Relaxed structures: P4/mmm BaNb7O9(001) on Pm-3m YPt3(100)

1 cell of BaNb7O9(001) on 1 of YPt3(100), with [010] along [010]; the film is strained by −2.5% and −2.5% in the plane and +1.6% along its normal. The learned potential PET-MAD placed the film on the substrate, for up to three pairs of terminations. DFT then relaxed up to 6 Å on each side of the interface, with the rest of the substrate held and the rest of the film rigid, and the same atoms of each slab alone.

The interface (BaNb7O9Pt9Y3), relaxed in r2SCAN+rVV10:
29
Lattice="4.0882 0 0 0 4.0882 0 0 0 36" pbc="T T F"
Pt 4.086 2.045 6.51
Pt 2.044 4.087 6.51
Y 0.001 0 8.461
Pt 2.043 2.044 8.482
Pt 4.088 2.044 10.512
Pt 2.043 4.086 10.512
Pt 2.044 2.042 12.54
Y 0 4.086 12.544
Pt 0.001 2.041 14.593
Pt 2.045 4.085 14.593
Pt 2.045 2.041 16.33
Y 0 0 16.988
O 0.01 2.01 18.941
O 2.062 4.069 18.941
Nb 2.054 2.026 18.957
Nb 0.013 2.023 21.048
Nb 2.055 4.064 21.048
O 0.012 4.066 21.13
O 0.012 2.02 23.205
Nb 2.056 2.022 23.192
O 2.057 4.066 23.205
O 0.009 4.07 25.26
Nb 0.015 2.024 25.356
Nb 2.055 4.061 25.355
Nb 2.054 2.029 27.381
O 0.01 2.027 27.479
O 2.053 4.071 27.479
Ba 0.012 4.073 29.397
O 2.049 2.03 29.467

The strained slab of P4/mmm BaNb7O9(001) alone (BaNb7O9), relaxed in r2SCAN+rVV10:
17
Lattice="4.0882 0 0 0 4.0882 0 0 0 24" pbc="T T F"
O 0.023 2.012 6.762
O 2.068 4.057 6.761
Nb 2.067 2.013 6.863
Nb 0.024 2.012 8.807
Nb 2.068 4.053 8.807
O 0.023 4.056 8.966
O 0.022 2.014 11.001
Nb 2.067 2.014 11.014
O 2.067 4.059 11.001
O 0.02 4.062 13.054
Nb 2.066 4.053 13.149
Nb 0.026 2.016 13.15
Nb 2.065 2.021 15.176
O 0.021 2.019 15.273
O 2.064 4.062 15.274
Ba 0.023 4.065 17.191
O 2.06 2.022 17.262

The interface (BaNb7O9Pt9Y3), relaxed in r2SCAN+rVV10:
29
Lattice="4.0882 0 0 0 4.0882 0 0 0 38.4" pbc="T T F"
Y 4.087 0.001 7.49
Pt 2.041 2.045 7.798
Pt 2.043 0.003 9.681
Pt 0 2.045 9.682
Y 0 0 11.742
Pt 2.045 2.046 11.765
Pt 0.001 2.042 13.781
Pt 2.045 4.087 13.781
Pt 2.045 2.039 15.81
Y 0.001 4.084 15.851
Pt 0.001 2.038 17.878
Pt 2.045 4.078 17.877
Nb 2.046 2.01 19.843
O 0.002 2 20.451
O 2.046 4.048 20.452
Nb 0.002 2 22.428
O 0.003 4.043 22.437
Nb 2.047 4.044 22.428
Nb 2.046 1.998 24.479
O 0.002 1.999 24.623
O 2.046 4.042 24.623
O 4.087 4.047 26.67
Nb 0.004 2.001 26.765
Nb 2.045 4.038 26.765
Nb 2.044 2.006 28.791
O 0 2.004 28.889
O 2.043 4.048 28.889
Ba 0.002 4.05 30.806
O 2.039 2.007 30.877

The interface (BaNb7O9Pt9Y3), relaxed in r2SCAN+rVV10:
29
Lattice="4.0882 0 0 0 4.0882 0 0 0 38.4" pbc="T T F"
Pt 4.086 2.045 7.529
Pt 2.044 4.087 7.529
Y 0.001 0 9.48
Pt 2.043 2.044 9.501
Pt 4.088 2.044 11.532
Pt 2.043 4.086 11.532
Pt 2.044 2.042 13.573
Y 4.088 4.087 13.57
Pt 0 2.042 15.613
Pt 2.044 4.086 15.613
Pt 2.044 2.041 17.39
Y 0 4.085 17.938
O 0 4.085 20.182
Ba 2.045 2.04 20.416
O 0.001 2.04 22.329
O 2.045 4.085 22.329
Nb 0.001 4.084 22.412
Nb 0 2.038 24.429
Nb 2.044 4.082 24.429
O 2.044 2.039 24.511
Nb 0.001 4.085 26.544
O 4.085 2.041 26.579
O 2.044 4.083 26.579
O 2.045 2.04 28.589
Nb 0 2.031 28.786
Nb 2.045 4.084 28.786
Nb 0.002 0.001 30.709
O 4.082 2.042 30.843
O 2.044 4.086 30.84

The strained slab of P4/mmm BaNb7O9(001) alone (BaNb7O9), relaxed in r2SCAN+rVV10:
17
Lattice="4.0882 0 0 0 4.0882 0 0 0 24" pbc="T T F"
O 4.087 4.083 6.709
Ba 2.044 2.035 6.8
O 4.087 2.038 8.736
O 2.043 4.081 8.736
Nb 4.087 4.082 8.811
O 2.043 2.039 10.896
Nb 4.087 2.043 10.855
Nb 2.041 4.083 10.855
O 4.084 2.04 13
Nb 0.001 4.084 12.965
O 2.043 4.082 13
O 2.044 2.039 15.011
Nb 0 2.03 15.207
Nb 2.044 4.083 15.207
Nb 0.002 0 17.131
O 4.082 2.041 17.264
O 2.043 4.085 17.261
